Relaxed structures from a DFT study of these cases:
- a 2-atom Ir cluster on α-cristobalite SiO2(101) with 4.9 single silanols per nm²
- a single Ir adatom on α-cristobalite SiO2(101) with 4.9 single silanols per nm²
- a 3-atom Ir cluster on α-cristobalite SiO2(101) with 4.9 single silanols per nm²
- a 4-atom Ir cluster on α-cristobalite SiO2(101) with 4.9 single silanols per nm²
- a 5-atom Ir cluster on α-cristobalite SiO2(101) with 4.9 single silanols per nm²
- a 6-atom Ir cluster on α-cristobalite SiO2(101) with 4.9 single silanols per nm²

They can include metastable forms and reference structures, such as a clean host or a free molecule. Learned potentials proposed many of the starting structures, and made any amorphous part.

A slab (H16Ir6O64Si32, net moment 2 μB), relaxed in r2SCAN+rVV10 with the first 40 atoms held:
118
Lattice="12.8567 0 0 -2.0524 12.6918 0 0 0 26.8" pbc="T T F"
H 7.08 2.814 2
H 3.353 5.987 2
H -0.375 9.16 2
H 8.755 12.333 2
H 1.73 0.184 2.474
H 10.859 3.357 2.474
H 7.132 6.53 2.474
H 3.405 9.703 2.474
O 5.86 1.102 3.332
O 2.133 4.275 3.332
O 11.262 7.448 3.332
O 7.535 10.621 3.332
Si 6.589 2.542 3.355
Si 2.862 5.715 3.355
Si -0.866 8.888 3.355
Si 8.264 12.061 3.355
Si 2.254 0.294 3.843
O 9.267 0.518 3.774
Si 11.383 3.467 3.843
O 5.539 3.691 3.774
Si 7.656 6.64 3.843
O 1.812 6.864 3.774
Si 3.929 9.813 3.843
O 10.941 10.037 3.774
O 0 2.816 3.898
O 9.129 5.989 3.898
O 5.402 9.162 3.898
O 1.675 12.335 3.898
Si 5.232 0.017 4.345
O 2.383 1.84 4.29
Si 1.505 3.19 4.345
O 11.512 5.013 4.29
Si 10.634 6.363 4.345
O 7.785 8.186 4.29
Si 6.907 9.536 4.345
O 4.058 11.359 4.29
O 7.806 2.578 4.414
O 4.078 5.75 4.414
O 0.351 8.923 4.414
O 9.48 12.096 4.414
Si 9.104 1.73 4.822
Si 1.65 8.064 4.849
O 10.414 2.674 4.866
Si 5.374 4.89 4.858
O 6.685 5.838 4.864
O 2.956 9.013 4.867
Si 10.778 11.238 4.854
O -0.776 12.193 4.868
O 1.569 3.803 5.835
O 6.877 10.209 5.809
O 5.35 0.6 5.853
O 10.634 6.944 5.864
O 8.868 1.146 6.289
O 1.431 7.472 6.335
O 5.166 4.322 6.357
O 10.577 10.675 6.36
O 5.862 8.207 7.162
O 2.03 11.467 7.207
Si 4.845 0.201 7.341
O 0.446 1.969 7.35
Si 1.115 3.444 7.332
Si 6.395 9.734 7.272
O 9.536 5.082 7.37
Si 10.193 6.555 7.371
O 11.049 0.638 7.696
Si 9.52 1.157 7.747
O 3.774 1.341 7.767
O 7.296 3.783 7.819
Si 5.799 4.38 7.85
O 0.005 4.513 7.8
O 3.59 6.985 7.783
Si 2.09 7.574 7.811
O 9.093 7.618 7.917
O -0.163 10.158 7.869
O 5.235 10.639 7.899
Si -1.654 10.742 7.854
O 7.717 9.847 8.205
Si 12.501 0.948 8.293
Si 5.096 7.3 8.275
O 2.166 9.095 8.332
Si 1.353 10.494 8.315
O 9.547 2.631 8.405
O 2.353 3.487 8.355
Si 8.784 4.058 8.375
O 5.881 5.898 8.403
O 11.46 6.641 8.369
O -1.609 12.258 8.425
O 6.009 0.138 8.463
O 8.606 0.096 8.548
Si 3.594 2.545 8.827
Si -0.124 5.754 8.827
O 1.189 6.689 8.82
Si 8.934 8.974 8.765
O 10.283 9.829 8.826
O 4.905 3.487 8.852
Si 5.034 11.75 9.107
O 5.179 8.028 9.725
O 12.35 1.653 9.8
O 8.814 4.737 9.85
H 4.711 8.871 9.84
O 1.371 11.201 9.774
H -0.016 2.45 10.047
O 4.021 10.865 10.176
H 2.272 11.134 10.161
O 3.249 1.953 10.293
O -0.328 5.056 10.279
O 8.519 8.58 10.342
H 3.281 0.994 10.38
H 7.885 7.85 10.412
Ir 6.978 12.137 10.409
H 8.809 4.147 10.61
H -0.327 5.597 11.07
H 4.416 10.909 11.056
Ir 11.005 0.883 11.28
Ir 7.891 10.286 11.561
Ir 8.914 0.648 12.444
Ir 9.737 11.675 12.385
Ir 7.679 11.48 13.619

A slab (H16Ir6O64Si32, net moment 4 μB), relaxed in r2SCAN+rVV10 with the first 40 atoms held:
118
Lattice="12.8567 0 0 -2.0524 12.6918 0 0 0 26.8" pbc="T T F"
H 7.08 2.814 2
H 3.353 5.987 2
H -0.375 9.16 2
H 8.755 12.333 2
H 1.73 0.184 2.474
H 10.859 3.357 2.474
H 7.132 6.53 2.474
H 3.405 9.703 2.474
O 5.86 1.102 3.332
O 2.133 4.275 3.332
O 11.262 7.448 3.332
O 7.535 10.621 3.332
Si 6.589 2.542 3.355
Si 2.862 5.715 3.355
Si -0.866 8.888 3.355
Si 8.264 12.061 3.355
Si 2.254 0.294 3.843
O 9.267 0.518 3.774
Si 11.383 3.467 3.843
O 5.539 3.691 3.774
Si 7.656 6.64 3.843
O 1.812 6.864 3.774
Si 3.929 9.813 3.843
O 10.941 10.037 3.774
O 0 2.816 3.898
O 9.129 5.989 3.898
O 5.402 9.162 3.898
O 1.675 12.335 3.898
Si 5.232 0.017 4.345
O 2.383 1.84 4.29
Si 1.505 3.19 4.345
O 11.512 5.013 4.29
Si 10.634 6.363 4.345
O 7.785 8.186 4.29
Si 6.907 9.536 4.345
O 4.058 11.359 4.29
O 7.806 2.578 4.414
O 4.078 5.75 4.414
O 0.351 8.923 4.414
O 9.48 12.096 4.414
Si 9.104 1.72 4.85
Si 10.775 11.242 4.849
O 10.408 2.672 4.863
Si 5.375 4.892 4.856
O 6.68 5.846 4.863
Si 1.652 8.063 4.856
O 2.951 9.025 4.863
O -0.769 12.184 4.866
O 5.288 0.625 5.837
O 1.573 3.814 5.824
O 10.624 6.99 5.837
O 6.927 10.191 5.814
O 8.899 1.145 6.343
O 5.169 4.333 6.356
O 1.485 7.49 6.356
O 10.528 10.715 6.359
O 5.52 8.493 7.243
Si 4.646 0.426 7.295
O 0.112 2.171 7.252
Si 0.907 3.585 7.27
O 9.247 5.325 7.334
Si 10.043 6.73 7.322
Si 6.274 9.922 7.255
O 1.747 11.734 7.318
O 3.659 1.656 7.595
O -0.09 4.811 7.557
O 5.239 11.103 7.618
O 9.027 7.939 7.709
Si 9.429 1.337 7.861
Si 5.694 4.505 7.881
Si 1.971 7.684 7.892
Si 11.067 10.903 7.871
O 10.903 0.7 8.02
O 7.157 3.849 8.031
O -0.329 10.225 7.968
O 3.458 7.101 8.118
O 2.085 9.274 8.223
O 9.546 2.889 8.275
O 5.831 6.068 8.281
O 7.463 9.962 8.348
Si 1.19 10.599 8.313
O -1.634 12.447 8.323
O 5.8 0.395 8.428
Si 12.42 1.135 8.377
O 2.065 3.586 8.4
Si 8.676 4.25 8.41
O 11.24 6.745 8.395
Si 5.008 7.445 8.378
Si 8.786 9.142 8.748
O 8.4 0.54 8.825
Si 3.392 2.744 8.766
Si -0.305 5.871 8.773
O 0.951 6.891 8.843
Si 5.082 12.233 8.765
O 4.658 3.742 8.861
O 10.053 10.119 8.863
O 5.362 8.078 9.847
O -0.242 1.78 9.851
O 8.687 4.835 9.914
O 1.311 11.208 9.862
H 12.387 2.712 9.988
O 3.162 1.906 10.146
O -0.502 4.937 10.073
H 4.962 8.926 10.081
H 1.123 12.141 10.056
O 4.921 11.401 10.154
H 9.488 5.228 10.303
O 8.43 8.562 10.268
H 7.495 8.313 10.386
H 2.353 2.104 10.628
H -0.847 5.303 10.936
H 4.918 11.874 10.989
Ir 1.119 9.639 11.329
Ir 9.851 7.532 11.506
Ir -1.013 8.769 11.794
Ir 2.031 7.87 12.548
Ir 10.808 5.823 12.787
Ir -0.088 7.066 13.007

A slab (H16Ir6O64Si32), relaxed in r2SCAN+rVV10 with the first 40 atoms held:
118
Lattice="12.8567 0 0 -2.0524 12.6918 0 0 0 26.8" pbc="T T F"
H 7.08 2.814 2
H 3.353 5.987 2
H -0.375 9.16 2
H 8.755 12.333 2
H 1.73 0.184 2.474
H 10.859 3.357 2.474
H 7.132 6.53 2.474
H 3.405 9.703 2.474
O 5.86 1.102 3.332
O 2.133 4.275 3.332
O 11.262 7.448 3.332
O 7.535 10.621 3.332
Si 6.589 2.542 3.355
Si 2.862 5.715 3.355
Si -0.866 8.888 3.355
Si 8.264 12.061 3.355
Si 2.254 0.294 3.843
O 9.267 0.518 3.774
Si 11.383 3.467 3.843
O 5.539 3.691 3.774
Si 7.656 6.64 3.843
O 1.812 6.864 3.774
Si 3.929 9.813 3.843
O 10.941 10.037 3.774
O 0 2.816 3.898
O 9.129 5.989 3.898
O 5.402 9.162 3.898
O 1.675 12.335 3.898
Si 5.232 0.017 4.345
O 2.383 1.84 4.29
Si 1.505 3.19 4.345
O 11.512 5.013 4.29
Si 10.634 6.363 4.345
O 7.785 8.186 4.29
Si 6.907 9.536 4.345
O 4.058 11.359 4.29
O 7.806 2.578 4.414
O 4.078 5.75 4.414
O 0.351 8.923 4.414
O 9.48 12.096 4.414
Si 5.371 4.889 4.845
Si 1.652 8.066 4.843
Si 10.779 11.244 4.84
Si 9.108 1.722 4.855
O 10.407 2.679 4.862
O 6.675 5.846 4.869
O 2.957 9.019 4.862
O -0.77 12.188 4.865
O 5.298 0.638 5.832
O 1.524 3.86 5.811
O 10.67 6.968 5.841
O 6.907 10.09 5.877
O 5.13 4.271 6.319
O 1.458 7.462 6.314
O 10.525 10.696 6.334
O 8.955 1.168 6.366
O 0.168 2.096 7.165
O 9.122 5.312 7.197
O 1.915 11.561 7.226
Si 4.682 0.316 7.288
Si 0.888 3.552 7.26
Si 10.034 6.651 7.284
Si 6.344 9.879 7.378
O 5.551 8.465 7.46
O 3.606 1.472 7.636
O -0.185 4.651 7.703
O 9.071 7.898 7.674
Si 5.668 4.372 7.834
Si 1.962 7.595 7.843
Si -1.72 10.889 7.815
O 5.36 11.086 7.771
Si 9.461 1.363 7.894
O -0.261 10.229 7.863
O 7.141 3.731 7.96
O 3.454 6.973 7.992
O 10.942 0.758 8.115
O 2.065 9.156 8.248
Si 12.496 1.115 8.337
O 9.569 2.93 8.312
O 2.089 3.53 8.347
Si 8.633 4.242 8.307
O 5.834 5.933 8.256
Si 1.258 10.547 8.316
O -1.576 12.428 8.269
O 5.834 0.359 8.419
O 11.144 6.527 8.43
Si 4.969 7.284 8.371
O 7.545 9.84 8.47
Si 3.362 2.626 8.743
O 0.987 6.681 8.709
O 4.661 3.597 8.828
Si 8.921 9.067 8.765
O 10.116 10.138 8.822
O 8.432 0.593 8.856
Si -0.344 5.783 8.908
Si 5.127 12.262 8.877
O 1.309 11.369 9.748
O -0.109 1.841 9.787
O 8.689 5.018 9.752
O 5.158 7.699 9.986
H 0.791 1.738 10.135
O 2.971 1.938 10.168
H -0.297 3.784 10.231
O -0.483 4.745 10.231
H 3.33 1.059 10.337
H 8.748 7.423 10.286
O 8.941 8.373 10.284
O 5.031 11.721 10.384
H 9.073 4.535 10.489
H 5.589 7.025 10.526
H 1.946 11.079 10.554
H 4.292 11.187 10.733
Ir 0.122 9.831 11.064
Ir 11.062 8.573 11.185
Ir 3.616 8.666 11.156
Ir -0.579 6.596 11.331
Ir 1.398 7.88 11.516
Ir 2.229 10.144 12.351

A slab (H16Ir6O64Si32, net moment 2 μB), relaxed in r2SCAN+rVV10 with the first 40 atoms held:
118
Lattice="12.8567 0 0 -2.0524 12.6918 0 0 0 26.8" pbc="T T F"
H 7.08 2.814 2
H 3.353 5.987 2
H -0.375 9.16 2
H 8.755 12.333 2
H 1.73 0.184 2.474
H 10.859 3.357 2.474
H 7.132 6.53 2.474
H 3.405 9.703 2.474
O 5.86 1.102 3.332
O 2.133 4.275 3.332
O 11.262 7.448 3.332
O 7.535 10.621 3.332
Si 6.589 2.542 3.355
Si 2.862 5.715 3.355
Si -0.866 8.888 3.355
Si 8.264 12.061 3.355
Si 2.254 0.294 3.843
O 9.267 0.518 3.774
Si 11.383 3.467 3.843
O 5.539 3.691 3.774
Si 7.656 6.64 3.843
O 1.812 6.864 3.774
Si 3.929 9.813 3.843
O 10.941 10.037 3.774
O 0 2.816 3.898
O 9.129 5.989 3.898
O 5.402 9.162 3.898
O 1.675 12.335 3.898
Si 5.232 0.017 4.345
O 2.383 1.84 4.29
Si 1.505 3.19 4.345
O 11.512 5.013 4.29
Si 10.634 6.363 4.345
O 7.785 8.186 4.29
Si 6.907 9.536 4.345
O 4.058 11.359 4.29
O 7.806 2.578 4.414
O 4.078 5.75 4.414
O 0.351 8.923 4.414
O 9.48 12.096 4.414
Si 9.104 1.729 4.819
O 10.413 2.674 4.867
Si 5.375 4.89 4.857
O 6.684 5.839 4.863
Si 1.651 8.064 4.851
O 2.956 9.013 4.867
Si 10.777 11.24 4.856
O -0.774 12.191 4.867
O 1.593 3.8 5.834
O 6.862 10.217 5.804
O 5.347 0.591 5.857
O 10.628 6.946 5.865
O 8.856 1.136 6.28
O 1.439 7.47 6.339
O 5.17 4.319 6.354
O 10.571 10.692 6.368
O 5.827 8.227 7.158
O 1.997 11.469 7.205
Si 4.819 0.201 7.34
O 0.398 1.973 7.302
Si 1.1 3.434 7.315
Si 6.369 9.751 7.266
O 9.471 5.111 7.355
Si 10.164 6.567 7.369
O 11.028 0.614 7.688
Si 9.511 1.164 7.735
O 3.755 1.354 7.746
O -0.011 4.52 7.744
O 3.573 6.992 7.839
Si 2.07 7.576 7.827
O 7.273 3.762 7.859
Si 5.785 4.382 7.854
O 9.085 7.649 7.918
O -0.193 10.172 7.894
O 5.218 10.663 7.899
Si -1.677 10.769 7.869
O 7.692 9.864 8.195
Si 12.473 0.969 8.281
Si 5.094 7.307 8.284
O 2.131 9.097 8.345
Si 1.328 10.502 8.323
O 9.574 2.654 8.358
O 2.301 3.452 8.381
Si 8.773 4.059 8.371
O 5.884 5.907 8.387
O 11.424 6.619 8.38
O -1.626 12.285 8.444
O 5.959 0.129 8.486
O 8.57 0.145 8.559
Si 3.574 2.539 8.83
O 4.859 3.516 8.848
Si -0.148 5.733 8.8
O 1.153 6.684 8.82
Si 8.909 9.002 8.765
O 10.253 9.862 8.84
Si 4.992 11.748 9.125
O 5.227 8.033 9.734
O 12.338 1.71 9.772
O 1.362 11.218 9.778
H -0.255 2.632 9.913
O 8.836 4.711 9.856
H 4.746 8.868 9.87
O -0.344 4.962 10.221
O 4.004 10.819 10.181
H 2.262 11.133 10.163
O 3.303 1.923 10.299
O 8.465 8.623 10.341
H 3.243 0.962 10.35
H 7.754 7.965 10.393
Ir 6.92 12.219 10.424
H 8.92 4.106 10.599
H -0.37 5.455 11.043
H 4.377 10.896 11.067
Ir 10.946 0.977 11.254
Ir 7.878 10.363 11.522
Ir 9.743 11.762 12.313
Ir 8.893 0.701 12.482
Ir 7.714 11.523 13.599

A slab (H16Ir6O64Si32, net moment 2 μB), relaxed in r2SCAN+rVV10 with the first 40 atoms held:
118
Lattice="12.8567 0 0 -2.0524 12.6918 0 0 0 26.8" pbc="T T F"
H 7.08 2.814 2
H 3.353 5.987 2
H -0.375 9.16 2
H 8.755 12.333 2
H 1.73 0.184 2.474
H 10.859 3.357 2.474
H 7.132 6.53 2.474
H 3.405 9.703 2.474
O 5.86 1.102 3.332
O 2.133 4.275 3.332
O 11.262 7.448 3.332
O 7.535 10.621 3.332
Si 6.589 2.542 3.355
Si 2.862 5.715 3.355
Si -0.866 8.888 3.355
Si 8.264 12.061 3.355
Si 2.254 0.294 3.843
O 9.267 0.518 3.774
Si 11.383 3.467 3.843
O 5.539 3.691 3.774
Si 7.656 6.64 3.843
O 1.812 6.864 3.774
Si 3.929 9.813 3.843
O 10.941 10.037 3.774
O 0 2.816 3.898
O 9.129 5.989 3.898
O 5.402 9.162 3.898
O 1.675 12.335 3.898
Si 5.232 0.017 4.345
O 2.383 1.84 4.29
Si 1.505 3.19 4.345
O 11.512 5.013 4.29
Si 10.634 6.363 4.345
O 7.785 8.186 4.29
Si 6.907 9.536 4.345
O 4.058 11.359 4.29
O 7.806 2.578 4.414
O 4.078 5.75 4.414
O 0.351 8.923 4.414
O 9.48 12.096 4.414
Si 5.375 4.89 4.85
Si 1.648 8.07 4.847
Si 9.102 1.718 4.86
O 10.407 2.673 4.864
O 6.68 5.845 4.867
O 2.959 9.012 4.867
Si 10.777 11.239 4.853
O -0.774 12.191 4.862
O 5.309 0.637 5.825
O 1.496 3.818 5.836
O 10.661 6.967 5.843
O 6.995 10.165 5.824
O 5.145 4.319 6.34
O 10.568 10.668 6.346
O 8.894 1.173 6.367
O 1.413 7.537 6.356
O 5.545 8.506 7.234
O 1.78 11.666 7.224
Si 4.636 0.381 7.263
O 0.118 2.135 7.319
Si 0.918 3.537 7.316
O 9.306 5.275 7.341
Si 10.038 6.714 7.304
Si 6.355 9.914 7.272
O 3.635 1.6 7.558
O 5.322 11.107 7.581
O -0.085 4.744 7.737
O 9.002 7.895 7.656
Si 9.404 1.315 7.902
Si 5.668 4.482 7.861
Si 1.968 7.738 7.86
Si 11.091 10.849 7.87
O 10.877 0.682 8.047
O 7.148 3.858 7.997
O 3.435 7.077 7.964
O -0.288 10.211 8.016
O 5.805 6.061 8.234
Si 4.967 7.426 8.276
O 2.097 9.277 8.322
O -1.645 12.402 8.291
O 5.788 0.356 8.401
Si 12.401 1.075 8.414
O 9.498 2.863 8.37
O 2.115 3.538 8.389
Si 8.657 4.239 8.402
O 11.223 6.749 8.413
O 7.486 9.884 8.419
Si 1.228 10.649 8.365
Si 3.423 2.661 8.769
O 4.688 3.67 8.839
Si -0.285 5.952 8.776
Si 8.819 9.037 8.803
O 10.072 10.051 8.833
Si 5.062 12.195 8.751
O 8.378 0.503 8.856
O 0.982 6.929 8.858
O 5.131 8.114 9.79
O 1.426 11.307 9.831
O 12.43 1.698 9.903
O 8.747 4.979 9.86
H 5 9.068 9.945
H 1.187 12.237 9.969
O 3.209 1.713 10.06
O 4.835 11.327 10.115
H 0.361 2.137 10.264
O -0.513 5.377 10.328
H 8.561 7.384 10.27
O 8.645 8.343 10.253
H 8.081 4.741 10.527
H 11.427 5.185 10.568
H 4.049 11.535 10.631
H 2.996 2.104 10.945
Ir 3.097 5.41 11.343
Ir 5.072 6.68 11.374
Ir 0.982 4.392 11.569
Ir 4.058 3.839 12.667
Ir 6.032 5.077 12.761
Ir 1.981 2.803 12.955

A slab (H16Ir6O64Si32, net moment 4 μB), relaxed in r2SCAN+rVV10 with the first 40 atoms held:
118
Lattice="12.8567 0 0 -2.0524 12.6918 0 0 0 26.8" pbc="T T F"
H 7.08 2.814 2
H 3.353 5.987 2
H -0.375 9.16 2
H 8.755 12.333 2
H 1.73 0.184 2.474
H 10.859 3.357 2.474
H 7.132 6.53 2.474
H 3.405 9.703 2.474
O 5.86 1.102 3.332
O 2.133 4.275 3.332
O 11.262 7.448 3.332
O 7.535 10.621 3.332
Si 6.589 2.542 3.355
Si 2.862 5.715 3.355
Si -0.866 8.888 3.355
Si 8.264 12.061 3.355
Si 2.254 0.294 3.843
O 9.267 0.518 3.774
Si 11.383 3.467 3.843
O 5.539 3.691 3.774
Si 7.656 6.64 3.843
O 1.812 6.864 3.774
Si 3.929 9.813 3.843
O 10.941 10.037 3.774
O 0 2.816 3.898
O 9.129 5.989 3.898
O 5.402 9.162 3.898
O 1.675 12.335 3.898
Si 5.232 0.017 4.345
O 2.383 1.84 4.29
Si 1.505 3.19 4.345
O 11.512 5.013 4.29
Si 10.634 6.363 4.345
O 7.785 8.186 4.29
Si 6.907 9.536 4.345
O 4.058 11.359 4.29
O 7.806 2.578 4.414
O 4.078 5.75 4.414
O 0.351 8.923 4.414
O 9.48 12.096 4.414
Si 9.108 1.718 4.859
O 10.408 2.675 4.867
Si 5.372 4.895 4.853
O 6.683 5.84 4.868
Si 1.648 8.065 4.853
O 2.954 9.02 4.863
Si 10.777 11.235 4.855
O -0.775 12.191 4.864
O 5.234 0.636 5.833
O 1.51 3.855 5.809
O 10.682 7.035 5.809
O 6.984 10.185 5.813
O 1.455 7.487 6.347
O 10.561 10.651 6.343
O 8.95 1.163 6.384
O 5.137 4.367 6.371
O 9.282 5.356 7.212
O 5.49 8.558 7.22
Si 4.598 0.459 7.304
O 0.179 2.191 7.326
Si 0.917 3.634 7.289
Si 10.035 6.789 7.258
Si 6.321 9.947 7.252
O 1.692 11.786 7.388
O 5.342 11.201 7.545
O 3.683 1.741 7.625
O -0.123 4.818 7.645
O 8.988 7.967 7.603
Si 9.47 1.403 7.902
Si 5.698 4.601 7.866
Si 1.948 7.735 7.871
Si 11.082 10.843 7.867
O 7.18 3.996 7.989
O -0.313 10.197 8.047
O 3.426 7.12 8.088
O 10.933 0.808 8.175
O 2.083 9.303 8.211
O -1.635 12.409 8.229
O 9.535 2.963 8.289
O 2.143 3.741 8.335
Si 8.71 4.349 8.343
O 5.804 6.156 8.287
O 5.823 0.418 8.363
Si 12.506 1.121 8.432
O 11.188 6.819 8.387
Si 4.953 7.53 8.359
O 7.457 9.956 8.394
Si 1.196 10.642 8.434
Si 5.09 12.281 8.708
Si 3.364 2.792 8.823
Si -0.352 5.963 8.773
O 0.922 6.955 8.847
Si 8.771 9.082 8.762
O 10.039 10.077 8.842
O 8.396 0.629 8.896
O 4.716 3.792 8.918
O 8.868 5.059 9.803
O 5.123 8.275 9.805
O -0.095 1.719 9.914
O 1.382 11.072 9.967
H 4.721 10.466 10.075
O 4.957 11.409 10.109
H 0.828 1.724 10.222
O 2.963 2.103 10.192
O -0.722 5.296 10.208
H 5.995 8.218 10.216
O 8.408 8.36 10.171
H 9.713 4.917 10.251
H 8.761 7.477 10.327
H 1.478 11.967 10.334
H -0.173 4.585 10.548
Ir 5.808 3.362 10.829
Ir 7.755 1.804 10.953
Ir 4.399 1.5 11.564
Ir 6.338 0.037 11.712
H 3.186 0.503 11.969
Ir 7.077 3.088 12.845
Ir 5.682 1.356 13.596

A slab (H16Ir6O64Si32, net moment 2 μB), relaxed in PBEsol with the first 40 atoms held:
118
Lattice="12.8567 0 0 -2.0524 12.6918 0 0 0 26.8" pbc="T T F"
H 7.08 2.814 2
H 3.353 5.987 2
H -0.375 9.16 2
H 8.755 12.333 2
H 1.73 0.184 2.474
H 10.859 3.357 2.474
H 7.132 6.53 2.474
H 3.405 9.703 2.474
O 5.86 1.102 3.332
O 2.133 4.275 3.332
O 11.262 7.448 3.332
O 7.535 10.621 3.332
Si 6.589 2.542 3.355
Si 2.862 5.715 3.355
Si -0.866 8.888 3.355
Si 8.264 12.061 3.355
Si 2.254 0.294 3.843
O 9.267 0.518 3.774
Si 11.383 3.467 3.843
O 5.539 3.691 3.774
Si 7.656 6.64 3.843
O 1.812 6.864 3.774
Si 3.929 9.813 3.843
O 10.941 10.037 3.774
O 0 2.816 3.898
O 9.129 5.989 3.898
O 5.402 9.162 3.898
O 1.675 12.335 3.898
Si 5.232 0.017 4.345
O 2.383 1.84 4.29
Si 1.505 3.19 4.345
O 11.512 5.013 4.29
Si 10.634 6.363 4.345
O 7.785 8.186 4.29
Si 6.907 9.536 4.345
O 4.058 11.359 4.29
O 7.806 2.578 4.414
O 4.078 5.75 4.414
O 0.351 8.923 4.414
O 9.48 12.096 4.414
Si 10.778 11.243 4.848
Si 9.112 1.72 4.872
O 10.412 2.683 4.879
Si 5.374 4.889 4.862
O 6.682 5.847 4.885
Si 1.655 8.066 4.851
O 2.963 9.022 4.88
O -0.762 12.185 4.882
O 1.531 3.882 5.809
O 5.289 0.608 5.854
O 10.668 6.965 5.851
O 6.931 10.063 5.901
O 1.459 7.448 6.324
O 10.482 10.713 6.347
O 8.974 1.171 6.397
O 5.141 4.301 6.361
O 0.215 2.076 7.147
Si 4.719 0.31 7.342
Si 0.904 3.548 7.264
O 9.13 5.325 7.259
Si 10.059 6.66 7.315
Si 6.412 9.869 7.43
O 1.954 11.554 7.375
O 5.614 8.455 7.55
O 3.639 1.473 7.682
O -0.206 4.611 7.729
O 9.116 7.922 7.727
O -0.25 10.158 7.736
Si -1.678 10.897 7.799
O 5.418 11.082 7.81
Si 9.503 1.362 7.931
Si 5.684 4.38 7.887
Si 1.984 7.57 7.852
O 7.157 3.722 8.005
O 3.491 6.971 7.994
O 10.994 0.764 8.152
O 2.118 3.56 8.347
O 2.064 9.118 8.305
O -1.495 12.435 8.267
O 5.905 0.395 8.443
Si 12.559 1.119 8.357
O 9.595 2.93 8.365
Si 8.65 4.244 8.369
O 5.865 5.931 8.367
Si 4.987 7.285 8.449
Si 1.211 10.503 8.376
O 11.191 6.553 8.452
O 7.609 9.844 8.544
O 1.059 6.59 8.717
Si 3.369 2.635 8.778
Si 9.011 9.089 8.834
O 8.501 0.574 8.921
O 4.679 3.598 8.893
Si -0.322 5.754 8.932
O 10.186 10.19 8.873
Si 5.174 12.259 8.919
O -0.024 1.873 9.798
O 8.716 5.011 9.825
O 1.056 11.146 9.861
H 0.919 1.82 10.094
O 5.1 7.683 10.093
O 2.899 1.964 10.201
H -0.377 3.748 10.285
O -0.557 4.727 10.267
H 3.257 1.082 10.418
H 8.998 7.459 10.399
O 9.157 8.425 10.368
O 5.037 11.708 10.43
H 8.984 4.463 10.58
H 5.652 7.047 10.589
H 4.239 11.243 10.754
Ir 11.354 8.745 11.172
Ir 0.577 9.734 11.165
Ir -0.541 6.603 11.29
Ir 1.541 7.556 11.522
Ir 3.676 8.486 11.485
Ir 2.3 9.842 12.822
H 2.923 11.27 13.175

A slab (H16Ir6O64Si32, net moment 2 μB), relaxed in rev-vdW-DF2 with the first 40 atoms held:
118
Lattice="12.8567 0 0 -2.0524 12.6918 0 0 0 26.8" pbc="T T F"
H 7.08 2.814 2
H 3.353 5.987 2
H -0.375 9.16 2
H 8.755 12.333 2
H 1.73 0.184 2.474
H 10.859 3.357 2.474
H 7.132 6.53 2.474
H 3.405 9.703 2.474
O 5.86 1.102 3.332
O 2.133 4.275 3.332
O 11.262 7.448 3.332
O 7.535 10.621 3.332
Si 6.589 2.542 3.355
Si 2.862 5.715 3.355
Si -0.866 8.888 3.355
Si 8.264 12.061 3.355
Si 2.254 0.294 3.843
O 9.267 0.518 3.774
Si 11.383 3.467 3.843
O 5.539 3.691 3.774
Si 7.656 6.64 3.843
O 1.812 6.864 3.774
Si 3.929 9.813 3.843
O 10.941 10.037 3.774
O 0 2.816 3.898
O 9.129 5.989 3.898
O 5.402 9.162 3.898
O 1.675 12.335 3.898
Si 5.232 0.017 4.345
O 2.383 1.84 4.29
Si 1.505 3.19 4.345
O 11.512 5.013 4.29
Si 10.634 6.363 4.345
O 7.785 8.186 4.29
Si 6.907 9.536 4.345
O 4.058 11.359 4.29
O 7.806 2.578 4.414
O 4.078 5.75 4.414
O 0.351 8.923 4.414
O 9.48 12.096 4.414
Si 9.108 1.719 4.876
O 10.416 2.679 4.889
Si 5.372 4.887 4.869
O 6.684 5.847 4.895
Si 1.648 8.062 4.859
O 2.966 9.013 4.892
Si 10.784 11.238 4.867
O -0.764 12.193 4.89
O 5.304 0.667 5.828
O 1.549 3.859 5.821
O 10.655 6.985 5.847
O 6.904 10.085 5.892
O 1.381 7.451 6.329
O 8.94 1.163 6.398
O 5.124 4.306 6.371
O 10.572 10.676 6.377
O 0.147 2.109 7.192
O 9.133 5.312 7.247
O 1.904 11.57 7.206
Si 4.666 0.342 7.282
Si 0.881 3.572 7.268
Si 10.029 6.676 7.307
Si 6.333 9.887 7.405
O 5.546 8.46 7.523
O 3.566 1.495 7.613
O -0.186 4.713 7.651
O 9.036 7.912 7.703
Si 1.942 7.573 7.847
O 5.322 11.097 7.767
Si 9.455 1.351 7.938
Si 5.654 4.389 7.905
O 3.434 6.914 7.911
Si -1.686 10.867 7.884
O 7.133 3.735 8.019
O -0.226 10.191 8.008
O 10.941 0.729 8.151
O 2.117 9.133 8.275
O -1.546 12.428 8.311
O 5.824 0.422 8.418
Si 12.499 1.109 8.373
O 9.57 2.921 8.379
O 2.063 3.556 8.393
Si 8.635 4.248 8.37
O 5.814 5.945 8.402
O 11.161 6.595 8.449
Si 4.905 7.289 8.427
Si 1.326 10.553 8.351
O 7.538 9.89 8.508
Si 3.331 2.618 8.769
O 0.997 6.701 8.806
Si 8.905 9.078 8.818
O 8.431 0.569 8.916
O 4.643 3.585 8.891
Si -0.352 5.783 8.926
O 10.133 10.118 8.89
Si 5.087 12.272 8.89
O 1.584 11.374 9.743
O -0.116 1.846 9.837
O 8.7 5.049 9.814
O 4.871 7.766 10.049
H 0.802 1.754 10.178
O 2.925 1.87 10.175
H -0.389 3.657 10.163
O -0.504 4.647 10.179
H 3.274 0.964 10.288
H 8.567 7.416 10.318
O 8.845 8.357 10.342
O 4.922 11.687 10.393
H 8.887 4.521 10.607
H 1.515 10.863 10.6
H 5.273 7.123 10.665
H 4.051 11.356 10.686
Ir 3.267 8.64 11.319
Ir -0.734 6.395 11.373
Ir 10.804 8.356 11.541
Ir 1.187 7.668 11.831
Ir -0.167 9.632 11.925
Ir 1.978 9.868 12.955
